Relaxed structures from a DFT study of Si on Hf's site in HfZrO4 (Pc)

They can include metastable forms and reference structures, such as a clean host or a free molecule. Learned potentials proposed many of the starting structures, and made any amorphous part.

A periodic cell (Hf23O96SiZr24, charge +1, net moment 1 μB), relaxed in HSE06:
144
Lattice="-5.2703 -10.0914 5.0721 -5.2277 5.0457 -10.1443 5.2845 -5.0457 -10.1443" pbc="T T T"
Zr -0.092 -1.159 -17.735
O -1.394 -4.88 -16.456
O -1.437 0.158 -16.446
O -0.658 -2.204 -15.924
Hf -2.436 -6.26 -15.177
Hf 0.12 -3.943 -15.248
Hf -2.427 -1.19 -15.203
O -3.788 -5.205 -13.953
O -1.147 -4.86 -13.923
O -3.787 -0.185 -13.936
O -1.167 0.183 -13.924
O 0.87 -2.705 -13.569
O -4.498 -7.859 -13.471
O -1.895 -7.223 -13.377
O -4.512 -2.858 -13.41
O -1.856 -2.206 -13.4
Zr -5.375 -6.228 -12.696
Zr -2.771 -3.868 -12.655
Zr -2.765 1.195 -12.669
Zr -2.731 -8.974 -12.593
Zr -0.144 -6.281 -12.643
Zr -0.237 -1.113 -12.588
Zr 2.555 -4.017 -12.542
O -4.165 -10.094 -11.522
O -1.201 -9.784 -11.517
O -4.022 -5.224 -11.408
O 1.243 -5.233 -11.39
O -1.384 -4.842 -11.391
O -4.006 -0.193 -11.377
O -1.403 0.185 -11.373
O 3.871 -4.938 -11.337
O -5.966 -7.247 -10.914
O 1.891 -2.855 -10.913
O -3.338 -2.849 -10.859
O -5.987 -2.206 -10.877
O -0.717 -2.191 -10.863
O -3.326 2.199 -10.871
O -3.316 -7.878 -10.837
O -0.67 -7.189 -10.811
Hf 0.159 -8.972 -10.16
Hf -5.078 -8.895 -10.175
Hf 2.813 -6.291 -10.07
Hf -2.425 -6.213 -10.133
Hf -5.075 -3.88 -10.144
Hf 0.184 -3.88 -10.117
Hf -2.457 -1.18 -10.103
Hf -5.036 1.165 -10.107
Si -3.222 -11.925 -9.357
O -3.777 -10.431 -8.992
O -3.82 -5.235 -8.879
O 1.447 -5.207 -8.869
O -6.43 -4.889 -8.892
O -1.188 -4.844 -8.858
O -6.43 0.171 -8.858
O -1.127 -9.819 -8.776
O 4.084 -4.858 -8.846
O -3.79 -0.166 -8.844
O -1.18 0.205 -8.846
O -1.965 -12.316 -8.404
O -7.141 -7.247 -8.364
O -4.509 -7.998 -8.341
O 0.755 -7.88 -8.336
O -1.92 -7.184 -8.305
O 3.36 -7.243 -8.314
O -4.537 -2.861 -8.348
O 0.716 -2.85 -8.343
O -7.157 -2.183 -8.341
O -1.91 -2.169 -8.319
O -4.495 2.174 -8.284
Zr -0.141 -11.239 -7.635
Zr -2.701 -8.919 -7.647
Zr 2.46 -8.913 -7.599
Zr -5.38 -6.259 -7.619
Zr -0.136 -6.234 -7.601
Zr -8.026 -3.858 -7.607
Zr -2.771 -3.875 -7.605
Zr 2.492 -3.864 -7.589
Zr -5.395 -1.196 -7.592
Zr -0.146 -1.187 -7.597
Zr -2.719 1.224 -7.607
O -4.024 -10.269 -6.379
O -6.641 -4.868 -6.376
O 1.203 -10.285 -6.338
O -1.41 -9.935 -6.306
O -9.278 -5.224 -6.332
O -4.02 -5.227 -6.344
O 1.21 -5.235 -6.32
O -1.404 -4.846 -6.315
O -4.024 -0.1 -6.321
O -1.412 0.226 -6.268
O -0.761 -12.344 -5.874
O -3.311 -7.907 -5.82
O 1.925 -7.917 -5.786
O -5.96 -7.242 -5.823
O -0.702 -7.237 -5.795
O -8.584 -2.859 -5.809
O 1.904 -2.855 -5.794
O -3.346 -2.817 -5.824
O -5.96 -2.172 -5.787
O -0.712 -2.165 -5.773
O -3.267 2.381 -5.664
Hf -2.447 -11.284 -5.076
Hf -5.035 -8.884 -5.065
Hf 0.179 -8.915 -5.064
Hf -7.69 -6.198 -5.086
Hf -2.437 -6.232 -5.073
Hf -5.065 -3.865 -5.096
Hf 0.176 -3.877 -5.073
Hf 0.202 -13.953 -5.041
Hf -2.45 -1.181 -5.037
O -6.454 -4.861 -3.884
O -3.826 -10.272 -3.822
O -1.197 -9.916 -3.807
O -9.059 -5.237 -3.822
O -3.817 -5.202 -3.825
O -1.188 -4.869 -3.794
O -3.827 -0.134 -3.777
O -1.185 0.149 -3.727
O -1.922 -12.28 -3.292
O -4.502 -7.877 -3.322
O -7.134 -7.21 -3.261
O -1.909 -7.223 -3.266
O -4.533 -2.859 -3.291
O 0.706 -2.887 -3.255
O -1.922 -2.175 -3.248
Zr -2.794 -8.904 -2.557
Zr -5.387 -6.132 -2.583
Zr -0.15 -6.224 -2.523
Zr -2.768 -3.872 -2.52
Zr -0.133 -1.237 -2.474
O -4.032 -10.29 -1.265
O -1.428 -9.896 -1.265
O -3.957 -5.251 -1.276
O -1.375 -4.846 -1.244
O -5.659 -7.267 -0.783
O -3.42 -7.889 -0.709
O -3.359 -2.865 -0.734
O -0.714 -2.213 -0.682
Hf -2.447 -11.272 -0.014
Hf -2.442 -6.195 0.001
Hf -5.07 -9.03 0.068
O -3.822 -10.303 1.274
O -3.838 -5.232 1.26
O -4.587 -7.932 1.823

A periodic cell (Hf23O96SiZr24), relaxed in HSE06:
144
Lattice="-5.2703 -10.0914 5.0721 -5.2277 5.0457 -10.1443 5.2845 -5.0457 -10.1443" pbc="T T T"
Zr -0.097 -1.159 -17.743
O -1.438 0.163 -16.451
O -1.404 -4.883 -16.449
O -0.684 -2.203 -15.934
Hf -2.434 -6.269 -15.179
Hf 0.11 -3.937 -15.249
Hf -2.428 -1.186 -15.205
O -3.782 -5.205 -13.951
O -1.15 -4.857 -13.915
O -3.78 -0.182 -13.927
O -1.164 0.188 -13.927
O 0.863 -2.703 -13.555
O -4.492 -7.859 -13.482
O -1.894 -7.221 -13.375
O -4.503 -2.856 -13.406
O -1.853 -2.203 -13.404
Zr -5.371 -6.227 -12.694
Zr -2.764 -3.867 -12.656
Zr -2.765 1.209 -12.666
Zr -2.731 -8.975 -12.608
Zr -0.14 -6.276 -12.643
Zr 2.56 -4.015 -12.557
Zr -0.24 -1.108 -12.585
O -4.165 -10.094 -11.532
O -1.208 -9.744 -11.502
O -4.011 -5.222 -11.409
O 1.252 -5.233 -11.391
O 3.876 -4.934 -11.354
O -1.377 -4.837 -11.388
O -4.003 -0.181 -11.367
O -1.407 0.186 -11.373
O -5.969 -7.249 -10.918
O 1.899 -2.857 -10.911
O -3.319 -2.848 -10.859
O -5.934 -2.187 -10.866
O -0.709 -2.187 -10.863
O -3.337 2.214 -10.894
O -3.317 -7.871 -10.846
O -0.659 -7.174 -10.801
Hf 0.166 -8.967 -10.157
Hf -5.078 -8.89 -10.184
Hf 2.821 -6.291 -10.087
Hf -2.418 -6.212 -10.135
Hf -5.064 -3.874 -10.148
Hf 0.19 -3.878 -10.116
Hf -2.455 -1.171 -10.09
Hf -5.034 1.176 -10.095
Si -3.231 -11.929 -9.36
O -3.777 -10.431 -9.001
O -3.815 -5.232 -8.878
O 1.451 -5.213 -8.871
O -6.431 -4.88 -8.902
O 4.08 -4.858 -8.857
O -1.183 -4.846 -8.854
O -1.123 -9.816 -8.772
O -3.764 -0.146 -8.827
O -6.414 0.169 -8.848
O -1.16 0.203 -8.844
O -1.974 -12.309 -8.407
O -4.506 -7.994 -8.353
O -7.143 -7.238 -8.378
O -4.53 -2.856 -8.353
O 0.754 -7.88 -8.328
O -1.919 -7.187 -8.309
O 3.359 -7.245 -8.328
O 0.721 -2.855 -8.346
O -7.15 -2.179 -8.322
O -1.906 -2.182 -8.328
O -4.499 2.178 -8.272
Zr -0.14 -11.224 -7.63
Zr -2.704 -8.917 -7.649
Zr 2.467 -8.914 -7.6
Zr -5.382 -6.255 -7.628
Zr -0.138 -6.235 -7.597
Zr -8.036 -3.863 -7.636
Zr -2.772 -3.874 -7.596
Zr 2.489 -3.861 -7.595
Zr -5.385 -1.196 -7.581
Zr -0.147 -1.186 -7.588
Zr -2.689 1.252 -7.567
O -4.026 -10.263 -6.384
O -6.643 -4.858 -6.387
O 1.2 -10.277 -6.334
O -1.416 -9.929 -6.303
O -9.287 -5.207 -6.349
O -4.03 -5.233 -6.339
O 1.211 -5.233 -6.319
O -1.413 -4.859 -6.31
O -4.044 -0.104 -6.309
O -1.446 0.135 -6.297
O -0.76 -12.342 -5.885
O -5.963 -7.25 -5.858
O -3.306 -7.903 -5.83
O 1.923 -7.911 -5.786
O -0.701 -7.237 -5.792
O -8.594 -2.852 -5.829
O -3.357 -2.825 -5.826
O 1.901 -2.841 -5.808
O -5.957 -2.177 -5.768
O -0.721 -2.199 -5.776
O -3.352 2.359 -5.654
Hf -2.449 -11.28 -5.073
Hf -5.032 -8.876 -5.059
Hf 0.18 -8.909 -5.059
Hf -7.69 -6.189 -5.108
Hf -2.449 -6.23 -5.056
Hf -5.072 -3.889 -5.067
Hf 0.176 -3.879 -5.071
Hf 0.199 -13.952 -5.05
Hf -2.457 -1.193 -5.034
O -6.47 -4.877 -3.868
O -3.816 -10.275 -3.825
O -1.186 -9.921 -3.807
O -9.07 -5.238 -3.838
O -3.804 -5.191 -3.817
O -1.18 -4.866 -3.788
O -3.833 -0.136 -3.773
O -1.186 0.177 -3.759
O -7.164 -7.236 -3.36
O -1.913 -12.284 -3.3
O -4.479 -7.87 -3.341
O -1.891 -7.222 -3.26
O -4.533 -2.853 -3.282
O 0.71 -2.878 -3.269
O -1.92 -2.176 -3.241
Zr -2.786 -8.895 -2.536
Zr -5.457 -6.219 -2.476
Zr -0.14 -6.217 -2.514
Zr -2.774 -3.888 -2.516
Zr -0.13 -1.21 -2.517
O -4.056 -10.265 -1.275
O -1.408 -9.914 -1.275
O -3.972 -5.284 -1.25
O -1.382 -4.854 -1.24
O -5.933 -7.394 -0.943
O -3.295 -7.941 -0.694
O -3.361 -2.872 -0.733
O -0.71 -2.208 -0.689
Hf -2.469 -11.249 -0.017
Hf -5.102 -8.891 -0.011
Hf -2.441 -6.229 0.002
O -3.829 -10.294 1.269
O -3.826 -5.224 1.266
O -4.588 -7.885 1.769

A periodic cell (Hf23O96SiZr24, charge -1, net moment 1 μB), relaxed in HSE06:
144
Lattice="-5.2703 -10.0914 5.0721 -5.2277 5.0457 -10.1443 5.2845 -5.0457 -10.1443" pbc="T T T"
Zr -0.087 -1.177 -17.767
O -1.514 -5.021 -16.602
O -1.362 0.145 -16.47
O -0.58 -2.151 -15.809
Hf -2.403 -6.189 -15.203
Hf -2.428 -1.19 -15.184
Si 0.419 -3.299 -15.121
O -3.855 -5.255 -13.958
O -3.794 -0.175 -13.965
O -1.286 -4.88 -13.907
O -1.168 0.203 -13.938
O 0.721 -2.816 -13.536
O -4.525 -7.928 -13.395
O -1.875 -7.264 -13.417
O -4.514 -2.869 -13.428
O -1.914 -2.135 -13.36
Zr -2.742 -8.902 -12.673
Zr -5.384 -6.224 -12.682
Zr -0.13 -6.158 -12.742
Zr -2.74 -3.896 -12.712
Zr 2.517 -3.913 -12.686
Zr -0.154 -1.139 -12.652
Zr -2.761 1.19 -12.681
O -3.991 -10.291 -11.394
O -1.369 -9.891 -11.397
O -3.997 -5.236 -11.407
O 1.242 -5.221 -11.387
O 3.868 -4.864 -11.4
O -1.364 -4.835 -11.387
O -4.012 -0.187 -11.435
O -1.39 0.192 -11.398
O -3.316 -7.907 -10.856
O -5.953 -7.253 -10.875
O -0.687 -7.218 -10.87
O -3.318 -2.865 -10.854
O 1.902 -2.836 -10.925
O -5.948 -2.199 -10.895
O -0.684 -2.179 -10.874
O -3.324 2.19 -10.876
Hf 0.206 -8.891 -10.151
Hf -2.436 -1.191 -10.151
Hf -5.059 1.162 -10.156
Hf -2.391 -11.222 -10.116
Hf -5.048 -8.918 -10.143
Hf -2.411 -6.213 -10.147
Hf 2.831 -6.227 -10.123
Hf -5.041 -3.857 -10.125
Hf 0.198 -3.872 -10.136
O -3.809 -10.259 -8.864
O -1.183 -9.906 -8.877
O -3.797 -5.222 -8.872
O 1.46 -5.216 -8.869
O -6.421 -4.882 -8.878
O -1.172 -4.869 -8.87
O 4.086 -4.865 -8.875
O -3.813 -0.156 -8.943
O -6.434 0.187 -8.91
O -1.192 0.17 -8.869
O -7.153 -2.218 -8.389
O -1.919 -12.276 -8.338
O -4.546 -7.91 -8.337
O 0.711 -7.908 -8.346
O -7.167 -7.22 -8.331
O -1.916 -7.22 -8.336
O 3.361 -7.212 -8.287
O -4.534 -2.863 -8.316
O 0.735 -2.863 -8.337
O -1.897 -2.185 -8.349
O -4.533 2.168 -8.315
Zr -0.147 -11.282 -7.599
Zr -2.777 -8.891 -7.59
Zr 2.486 -8.94 -7.606
Zr -5.395 -6.221 -7.598
Zr -0.138 -6.228 -7.606
Zr 2.499 -3.869 -7.587
Zr -8.013 -3.85 -7.593
Zr -2.779 -3.847 -7.586
Zr -0.136 -1.182 -7.595
Zr -2.789 1.105 -7.602
Zr -5.395 -1.139 -7.537
O -3.823 -0.378 -6.46
O -4.049 -10.258 -6.322
O 1.157 -10.248 -6.333
O -1.437 -9.92 -6.331
O -9.284 -5.232 -6.32
O -4.029 -5.245 -6.327
O 1.228 -5.231 -6.332
O -6.659 -4.873 -6.324
O -1.391 -4.867 -6.337
O -1.336 0.232 -6.317
O -0.725 -12.288 -5.788
O -3.346 -7.898 -5.786
O 1.947 -7.91 -5.779
O -5.968 -7.24 -5.783
O -0.715 -7.241 -5.81
O 1.929 -2.866 -5.787
O -8.602 -2.846 -5.8
O -5.95 -2.213 -5.777
O -0.704 -2.184 -5.808
O -3.294 -2.929 -5.724
O -3.394 2.173 -5.713
Hf 0.196 -13.953 -5.071
Hf -2.463 -11.278 -5.075
Hf 0.162 -8.919 -5.068
Hf -7.697 -6.235 -5.053
Hf -2.446 -6.21 -5.073
Hf 0.176 -3.867 -5.078
Hf -2.465 -1.152 -5.075
Hf -5.081 -8.911 -5.05
Hf -5.065 -3.872 -5.046
O -3.83 -10.275 -3.801
O -1.217 -9.91 -3.806
O -9.081 -5.234 -3.795
O -3.824 -5.248 -3.795
O -6.45 -4.891 -3.795
O -1.192 -4.876 -3.818
O -1.175 0.17 -3.798
O -3.767 -0.225 -3.742
O -1.925 -12.277 -3.273
O -4.555 -7.927 -3.252
O -1.922 -7.234 -3.28
O 0.709 -2.87 -3.271
O -7.186 -7.242 -3.235
O -4.555 -2.876 -3.241
O -1.893 -2.199 -3.236
Zr -2.777 -8.914 -2.529
Zr -5.415 -6.241 -2.519
Zr -0.155 -6.237 -2.543
Zr -2.791 -3.857 -2.539
Zr -0.15 -1.191 -2.522
O -4.012 -10.291 -1.254
O -1.398 -9.911 -1.259
O -4.041 -5.228 -1.256
O -1.404 -4.861 -1.278
O -3.36 -7.896 -0.736
O -5.996 -7.226 -0.697
O -3.328 -2.866 -0.697
O -0.71 -2.173 -0.69
Hf -2.447 -11.265 0.008
Hf -5.071 -8.922 0.005
Hf -2.446 -6.22 0.003
O -3.823 -10.266 1.272
O -3.842 -5.244 1.266
O -4.573 -7.919 1.818

A periodic cell (Hf23O96SiZr24, charge +1, net moment 1 μB), relaxed in DD-r2SCAN (20.5% exact exchange):
144
Lattice="-5.2573 -10.0683 5.0593 -5.2122 5.0342 -10.1186 5.2723 -5.0342 -10.1186" pbc="T T T"
Zr -0.088 -1.153 -17.693
O -1.378 -4.862 -16.417
O -1.421 0.163 -16.405
O -0.646 -2.193 -15.873
Hf 0.127 -3.932 -15.21
Hf -2.417 -1.184 -15.167
Hf -2.426 -6.24 -15.143
O -3.78 -5.197 -13.922
O -1.144 -4.836 -13.893
O -3.779 -0.189 -13.906
O -1.165 0.189 -13.892
O 0.876 -2.698 -13.537
O -4.49 -7.849 -13.432
O -4.504 -2.859 -13.368
O -1.852 -2.189 -13.358
O -1.895 -7.189 -13.334
Zr -5.358 -6.208 -12.666
Zr -2.726 -8.947 -12.567
Zr -0.138 -6.261 -12.613
Zr -2.758 -3.858 -12.626
Zr -0.229 -1.107 -12.557
Zr -2.753 1.193 -12.638
Zr 2.555 -4.002 -12.512
O -4.144 -10.073 -11.49
O -1.194 -9.746 -11.492
O -3.998 -5.214 -11.381
O 1.253 -5.222 -11.361
O -1.367 -4.824 -11.365
O -3.985 -0.193 -11.351
O 3.873 -4.921 -11.311
O -1.387 0.194 -11.345
O -5.944 -7.227 -10.877
O 1.891 -2.846 -10.877
O -3.302 -7.86 -10.798
O -0.66 -7.164 -10.77
O -3.319 -2.845 -10.82
O -5.957 -2.194 -10.838
O -0.707 -2.179 -10.825
O -3.313 2.193 -10.832
Hf -5.061 -8.876 -10.149
Hf 0.16 -8.95 -10.135
Hf -2.415 -6.193 -10.11
Hf -5.057 -3.871 -10.121
Hf 0.187 -3.87 -10.093
Hf -2.448 -1.172 -10.079
Hf -5.025 1.16 -10.084
Hf 2.808 -6.271 -10.048
Si -3.208 -11.89 -9.334
O -3.771 -10.406 -8.971
O -3.814 -5.227 -8.861
O 1.439 -5.2 -8.85
O -6.419 -4.868 -8.874
O -1.131 -9.79 -8.763
O -1.189 -4.823 -8.841
O 4.068 -4.837 -8.829
O -3.787 -0.172 -8.826
O -6.418 0.179 -8.84
O -1.183 0.214 -8.83
O -1.961 -12.272 -8.374
O -4.504 -7.986 -8.309
O 0.746 -7.871 -8.305
O -7.127 -7.217 -8.333
O -1.922 -7.153 -8.274
O 3.345 -7.213 -8.285
O -4.53 -2.864 -8.318
O 0.711 -2.851 -8.313
O -7.141 -2.165 -8.308
O -1.909 -2.149 -8.29
O -4.491 2.16 -8.256
Zr -0.138 -11.21 -7.622
Zr -2.692 -8.893 -7.628
Zr 2.459 -8.894 -7.584
Zr -5.361 -6.24 -7.6
Zr -0.132 -6.215 -7.584
Zr -2.76 -3.863 -7.588
Zr 2.49 -3.854 -7.571
Zr -7.999 -3.849 -7.592
Zr -5.376 -1.187 -7.576
Zr -0.141 -1.178 -7.581
Zr -2.711 1.223 -7.591
O -4.002 -10.245 -6.361
O -6.613 -4.849 -6.361
O 1.211 -10.264 -6.324
O -1.396 -9.905 -6.292
O -9.243 -5.212 -6.319
O -3.998 -5.214 -6.329
O 1.217 -5.224 -6.306
O -1.389 -4.827 -6.301
O -3.999 -0.098 -6.304
O -1.391 0.238 -6.257
O -0.757 -12.31 -5.853
O -3.299 -7.888 -5.788
O 1.928 -7.901 -5.761
O -5.939 -7.215 -5.793
O -0.696 -7.214 -5.769
O -8.556 -2.854 -5.785
O 1.906 -2.851 -5.767
O -3.331 -2.809 -5.799
O -5.937 -2.158 -5.76
O -0.704 -2.151 -5.747
O -3.243 2.381 -5.647
Hf -2.439 -11.248 -5.063
Hf 0.181 -8.895 -5.055
Hf -7.672 -6.179 -5.078
Hf -2.428 -6.21 -5.063
Hf -5.049 -3.853 -5.086
Hf 0.178 -3.866 -5.062
Hf 0.202 -13.921 -5.033
Hf -5.022 -8.861 -5.049
Hf -2.44 -1.17 -5.027
O -6.446 -4.835 -3.879
O -3.821 -10.249 -3.813
O -1.198 -9.883 -3.802
O -9.045 -5.231 -3.818
O -3.815 -5.193 -3.821
O -1.191 -4.847 -3.79
O -3.82 -0.134 -3.771
O -1.183 0.16 -3.726
O -1.922 -12.238 -3.277
O -4.507 -7.867 -3.289
O -4.528 -2.86 -3.274
O -7.126 -7.178 -3.247
O -1.913 -7.19 -3.247
O 0.697 -2.889 -3.238
O -1.925 -2.157 -3.232
Zr -5.383 -6.108 -2.584
Zr -2.784 -8.875 -2.541
Zr -0.147 -6.206 -2.519
Zr -2.76 -3.864 -2.515
Zr -0.131 -1.23 -2.473
O -4.01 -10.272 -1.262
O -1.41 -9.872 -1.263
O -3.95 -5.251 -1.274
O -1.368 -4.834 -1.242
O -3.397 -7.883 -0.689
O -5.696 -7.221 -0.745
O -3.346 -2.864 -0.721
O -0.71 -2.204 -0.671
Hf -2.438 -11.244 -0.015
Hf -2.439 -6.191 -0.002
Hf -5.045 -9.008 0.062
O -3.82 -10.287 1.266
O -3.834 -5.225 1.251
O -4.579 -7.92 1.821

A periodic cell (Hf23O96SiZr24), relaxed in DD-r2SCAN (20.5% exact exchange):
144
Lattice="-5.2573 -10.0683 5.0593 -5.2122 5.0342 -10.1186 5.2723 -5.0342 -10.1186" pbc="T T T"
Zr -0.094 -1.156 -17.699
O -1.391 -4.869 -16.409
O -1.426 0.167 -16.408
O -0.677 -2.194 -15.883
Hf 0.114 -3.928 -15.211
Hf -2.42 -1.18 -15.167
Hf -2.427 -6.25 -15.143
O -3.778 -5.199 -13.919
O -1.151 -4.836 -13.884
O -3.775 -0.188 -13.895
O -1.164 0.193 -13.894
O 0.868 -2.697 -13.521
O -4.486 -7.851 -13.44
O -4.498 -2.859 -13.363
O -1.852 -2.189 -13.362
O -1.896 -7.191 -13.331
Zr -5.355 -6.211 -12.662
Zr -2.724 -8.953 -12.579
Zr -0.136 -6.258 -12.611
Zr -2.754 -3.859 -12.625
Zr -0.234 -1.105 -12.555
Zr -2.755 1.206 -12.634
Zr 2.557 -4.002 -12.526
O -4.147 -10.075 -11.498
O -1.201 -9.716 -11.472
O -3.991 -5.213 -11.379
O 1.258 -5.223 -11.36
O -1.364 -4.821 -11.36
O 3.875 -4.918 -11.325
O -3.984 -0.184 -11.339
O -1.393 0.191 -11.342
O -5.95 -7.229 -10.879
O 1.896 -2.85 -10.874
O -3.325 2.207 -10.856
O -3.306 -7.855 -10.805
O -0.653 -7.153 -10.761
O -3.306 -2.844 -10.82
O -5.914 -2.177 -10.826
O -0.703 -2.178 -10.826
Hf -5.064 -8.872 -10.157
Hf 0.166 -8.945 -10.13
Hf 2.815 -6.272 -10.062
Hf -2.412 -6.195 -10.11
Hf -5.05 -3.866 -10.123
Hf 0.189 -3.87 -10.09
Hf -2.448 -1.165 -10.065
Hf -5.021 1.172 -10.071
Si -3.219 -11.898 -9.339
O -3.772 -10.409 -8.982
O -3.812 -5.226 -8.859
O 1.44 -5.207 -8.85
O -6.421 -4.86 -8.882
O -1.127 -9.789 -8.758
O -1.187 -4.827 -8.836
O 4.062 -4.838 -8.837
O -3.762 -0.153 -8.806
O -6.404 0.178 -8.829
O -1.163 0.21 -8.824
O -1.97 -12.27 -8.384
O -4.503 -7.984 -8.321
O 0.743 -7.873 -8.295
O -7.132 -7.211 -8.349
O -1.922 -7.158 -8.278
O 3.341 -7.215 -8.297
O -4.526 -2.86 -8.322
O 0.712 -2.858 -8.315
O -7.138 -2.161 -8.292
O -1.907 -2.167 -8.298
O -4.495 2.163 -8.244
Zr -0.14 -11.198 -7.615
Zr -2.697 -8.895 -7.631
Zr 2.463 -8.894 -7.582
Zr -5.366 -6.238 -7.61
Zr -0.137 -6.218 -7.578
Zr -8.013 -3.854 -7.618
Zr -2.764 -3.865 -7.578
Zr 2.484 -3.852 -7.576
Zr -5.368 -1.19 -7.563
Zr -0.145 -1.18 -7.569
Zr -2.681 1.252 -7.546
O -4.006 -10.242 -6.367
O -6.618 -4.841 -6.37
O 1.205 -10.258 -6.318
O -1.404 -9.902 -6.289
O -9.254 -5.197 -6.334
O -4.011 -5.224 -6.323
O 1.216 -5.223 -6.303
O -1.401 -4.843 -6.295
O -4.025 -0.106 -6.29
O -1.434 0.139 -6.28
O -0.758 -12.311 -5.863
O -3.297 -7.887 -5.803
O 1.922 -7.897 -5.759
O -5.945 -7.228 -5.832
O -0.697 -7.216 -5.765
O -8.569 -2.848 -5.803
O -3.346 -2.821 -5.8
O 1.898 -2.836 -5.781
O -5.938 -2.167 -5.741
O -0.716 -2.19 -5.748
O -3.34 2.354 -5.639
Hf -2.443 -11.248 -5.061
Hf -7.671 -6.171 -5.096
Hf -5.061 -3.881 -5.055
Hf 0.175 -3.872 -5.058
Hf 0.198 -13.922 -5.039
Hf -5.021 -8.858 -5.047
Hf 0.179 -8.891 -5.049
Hf -2.444 -6.212 -5.044
Hf -2.452 -1.187 -5.022
O -6.462 -4.855 -3.859
O -3.815 -10.258 -3.818
O -1.191 -9.89 -3.801
O -9.056 -5.233 -3.831
O -3.804 -5.187 -3.809
O -1.185 -4.846 -3.783
O -3.829 -0.137 -3.765
O -1.19 0.184 -3.753
O -1.916 -12.244 -3.284
O -4.478 -7.861 -3.322
O -7.153 -7.207 -3.345
O -4.528 -2.855 -3.265
O 0.699 -2.882 -3.251
O -1.895 -7.193 -3.242
O -1.924 -2.159 -3.223
Zr -2.778 -8.874 -2.53
Zr -5.443 -6.201 -2.471
Zr -0.14 -6.201 -2.509
Zr -2.768 -3.88 -2.51
Zr -0.129 -1.206 -2.512
O -4.038 -10.242 -1.272
O -1.397 -9.886 -1.272
O -3.957 -5.272 -1.247
O -1.371 -4.837 -1.236
O -5.918 -7.369 -0.926
O -3.285 -7.925 -0.679
O -3.349 -2.867 -0.719
O -0.706 -2.197 -0.674
Hf -2.464 -11.221 -0.018
Hf -5.091 -8.871 -0.011
Hf -2.436 -6.211 0.002
O -3.828 -10.278 1.262
O -3.824 -5.217 1.26
O -4.583 -7.877 1.774
